Relaxed structures from a DFT study of the aqueous equilibrium [Ru(C3H2O4)(H2O)4]⁺ + C3H2O4²⁻ ⇌ [Ru(C3H2O4)2(H2O)2]⁻ + 2 H2O; ligand, in any protonation state: malonate

They can include metastable forms and fragments. Learned potentials proposed many of the starting structures.

A dissolved species (6 C, 6 H, 9 O and 1 Ru atoms, charge -1, quartet), relaxed in B3LYP-D4 in a continuum of water:
22
pbc="F F F"
Ru -0.346 0.861 0.593
O -1.522 -0.624 -0.01
C -1.487 -1.848 0.462
O -2.305 -2.688 0.102
C -0.365 -2.2 1.427
C -0.216 -1.271 2.625
O -0.164 0.017 2.395
O -0.116 -1.72 3.763
H 0.578 -2.136 0.856
H -0.492 -3.229 1.777
O -0.674 1.903 -1.099
C -0.353 1.545 -2.312
O -0.73 2.193 -3.289
C 0.502 0.299 -2.495
C 1.731 0.188 -1.591
O 1.55 0.299 -0.316
O 2.841 -0.036 -2.09
H 0.806 0.225 -3.544
H -0.144 -0.565 -2.257
O 0.394 2.632 1.445
H 0.488 2.676 2.413
H 0.025 3.48 1.145

A dissolved species (6 C, 6 H, 9 O and 1 Ru atoms, charge -1, quartet), relaxed in B3LYP-D4 in a continuum of water:
22
pbc="F F F"
Ru 1.077 0.109 -0.16
O 1.419 -1.548 0.931
C 0.542 -2.22 1.624
O 0.828 -3.3 2.142
C -0.856 -1.634 1.779
C -0.925 -0.159 2.172
O -0.28 0.688 1.438
O -1.611 0.188 3.142
H -1.345 -1.722 0.793
H -1.418 -2.237 2.499
O -0.138 -0.871 -1.391
C -1.031 -0.309 -2.17
O -1.683 -0.975 -2.969
C -1.268 1.185 -2.011
C -0.025 2.061 -2.077
O 0.998 1.728 -1.33
O 0.004 3.063 -2.786
H -1.991 1.522 -2.76
H -1.708 1.332 -1.008
O 2.764 0.961 0.756
H 3.154 1.761 0.362
H 3.493 0.376 1.025

A dissolved species with 12 outer waters (6 C, 32 H, 22 O and 1 Ru atoms, charge -1, doublet), relaxed in B3LYP-D4 in a continuum of water:
61
pbc="F F F"
Ru 0.306 0.28 -0.114
O 1.998 -0.709 -0.681
C 2.094 -1.405 -1.766
O 3.121 -2.047 -2.035
C 0.919 -1.403 -2.736
C -0.428 -1.742 -2.119
O -0.83 -1.076 -1.096
O -1.129 -2.648 -2.611
H 1.125 -2.082 -3.567
H 0.839 -0.377 -3.131
O -1.354 1.256 0.544
C -2.194 1.874 -0.224
O -3.173 2.481 0.23
C -1.973 1.821 -1.729
C -0.569 2.157 -2.212
O 0.439 1.563 -1.674
O -0.416 2.985 -3.127
H -2.695 2.478 -2.224
H -2.175 0.782 -2.04
O 1.522 1.57 0.957
O 0.202 -0.93 1.565
H -0.503 -1.65 1.552
H 1.747 2.443 0.52
H 1.243 1.753 1.894
H 1.081 -1.349 1.778
O 0.836 1.827 3.541
H -0.122 1.564 3.56
H 0.88 2.709 3.939
O -3.563 3.124 2.89
H -4.483 2.908 3.104
H -3.462 2.892 1.935
O -1.674 -2.755 1.699
H -2.323 -2.277 2.269
H -2.147 -2.971 0.86
O -3.23 -1.254 3.414
H -2.727 -0.402 3.388
H -4.11 -1.034 3.075
O 2.729 -1.722 1.875
H 2.841 -1.357 0.975
H 2.974 -0.995 2.497
O 2.133 3.98 -2.866
H 1.23 3.627 -3.062
H 2.137 4.881 -3.223
O -2.966 -3.404 -0.676
H -3.1 -4.359 -0.767
H -2.355 -3.159 -1.412
O 0.172 -4.711 -4.054
H 1.129 -4.528 -3.934
H -0.28 -3.985 -3.575
O -1.752 1.068 3.236
H -2.397 1.803 3.358
H -1.617 1.077 2.256
O 2.155 3.906 -0.126
H 3.035 4.192 0.162
H 2.178 3.945 -1.117
O 2.937 -4.184 -3.767
H 3.406 -4.908 -3.325
H 3.03 -3.412 -3.158
O 3.133 0.24 3.763
H 2.319 0.791 3.733
H 3.857 0.857 3.577

A dissolved species with 12 outer waters (6 C, 32 H, 22 O and 1 Ru atoms, charge -1, doublet), relaxed in B3LYP-D4 in a continuum of water:
61
pbc="F F F"
Ru 0.487 0.976 -0.198
O 2.191 0.167 -1.051
C 2.187 -0.488 -2.152
O 3.146 -1.219 -2.478
C 0.993 -0.341 -3.081
C -0.364 -0.702 -2.488
O -0.694 -0.192 -1.335
O -1.139 -1.429 -3.111
H 1.151 -0.933 -3.987
H 0.936 0.725 -3.363
O -1.168 1.709 0.746
C -2.132 2.297 0.138
O -3.215 2.531 0.709
C -1.977 2.674 -1.331
C -0.62 3.165 -1.809
O 0.451 2.504 -1.494
O -0.549 4.167 -2.535
H -2.742 3.411 -1.594
H -2.194 1.753 -1.902
O 1.646 2.131 1.07
O 0.588 -0.57 1.167
H -0.037 -0.504 1.947
H 2.599 1.836 1.07
H 1.312 2.103 2.015
H 1.497 -0.797 1.518
O -2.821 -1.408 0.033
H -2.1 -0.96 -0.463
H -2.44 -2.275 0.305
O -2.732 5.718 -3.215
H -2.355 6.454 -3.72
H -1.956 5.161 -2.971
O 3.033 -1.299 1.937
H 3.123 -1.785 2.77
H 3.272 -1.936 1.217
O -3.448 0.125 2.174
H -3.439 1.035 1.799
H -3.258 -0.458 1.388
O 4.068 1.014 0.777
H 3.916 0.262 1.388
H 3.668 0.675 -0.053
O 3.492 -2.862 -0.251
H 3.56 -2.288 -1.049
H 4.196 -3.522 -0.333
O -1.002 -0.212 3.248
H -1.043 -0.895 3.934
H -1.937 -0.074 2.929
O -5.811 -0.518 3.432
H -5.588 -0.589 4.372
H -4.96 -0.282 2.99
O -1.677 -3.867 0.724
H -1.57 -3.966 1.682
H -0.766 -3.7 0.382
O 0.616 2.02 3.512
H 0.023 1.232 3.506
H 1.26 1.849 4.216
O 0.663 -2.99 -0.379
H 0.556 -2.116 0.045
H 1.623 -3.166 -0.309
O 2.823 -3.253 -4.322
H 2.943 -2.506 -3.69
H 3.718 -3.593 -4.471
